Relaxed structures: Ag6TeSe6

In Ag6TeSe6, every Ag atom was replaced by Cu or Au. Each began in the structure of Ag6TeSe6, and the atoms and the lattice relaxed within its symmetry.

Ag6TeSe6 (R-3m), relaxed in r2SCAN:
{"group": "R-3m", "cell": {"a": 12.138, "c": 7.403}, "sites": [["Ag", "18h", 0.085, 0.5425, 0.2923], ["Se", "18h", 0.1038, 0.2076, 0.219], ["Te", "3a", 0, 0, 0]]}

Ag6TeSe6 (R-3m), relaxed in r2SCAN+SOC:
{"group": "R-3m", "cell": {"a": 12.134, "c": 7.405}, "sites": [["Ag", "18h", 0.0848, 0.5424, 0.2929], ["Se", "18h", 0.1039, 0.2079, 0.2193], ["Te", "3a", 0, 0, 0]]}

Cu6TeSe6 (R-3m), unstable to distortion according to a learned potential, relaxed in PBEsol:
{"group": "R-3m", "cell": {"a": 11.49, "c": 6.977}, "sites": [["Cu", "18h", 0.1102, 0.2203, 0.5929], ["Se", "18h", 0.1075, 0.215, 0.2328], ["Te", "3a", 0, 0, 0]]}

Cu6TeSe6 (R-3m), unstable to distortion according to a learned potential, relaxed in HSE06:
{"group": "R-3m", "cell": {"a": 11.589, "c": 6.996}, "sites": [["Cu", "18h", 0.1048, 0.5524, 0.2664], ["Se", "18h", 0.1067, 0.2135, 0.2311], ["Te", "3a", 0, 0, 0]]}

Au6TeSe6 (R-3m), unstable to distortion according to a learned potential, relaxed in PBEsol:
{"group": "R-3m", "cell": {"a": 11.157, "c": 8.3}, "sites": [["Au", "18h", 0.0624, 0.5312, 0.3413], ["Se", "18h", 0.1092, 0.5546, 0.8765], ["Te", "3a", 0, 0, 0]]}

Au6TeSe6 (R-3m), unstable to distortion according to a learned potential, relaxed in r2SCAN+SOC:
{"group": "R-3m", "cell": {"a": 11.305, "c": 8.327}, "sites": [["Au", "18h", 0.0646, 0.5323, 0.3388], ["Se", "18h", 0.111, 0.2219, 0.2057], ["Te", "3a", 0, 0, 0]]}

Au6TeSe6 (R-3m), unstable to distortion according to a learned potential, relaxed in HSE06:
{"group": "R-3m", "cell": {"a": 11.324, "c": 8.322}, "sites": [["Au", "18h", 0.0667, 0.5334, 0.3353], ["Se", "18h", 0.1095, 0.219, 0.2035], ["Te", "3a", 0, 0, 0]]}
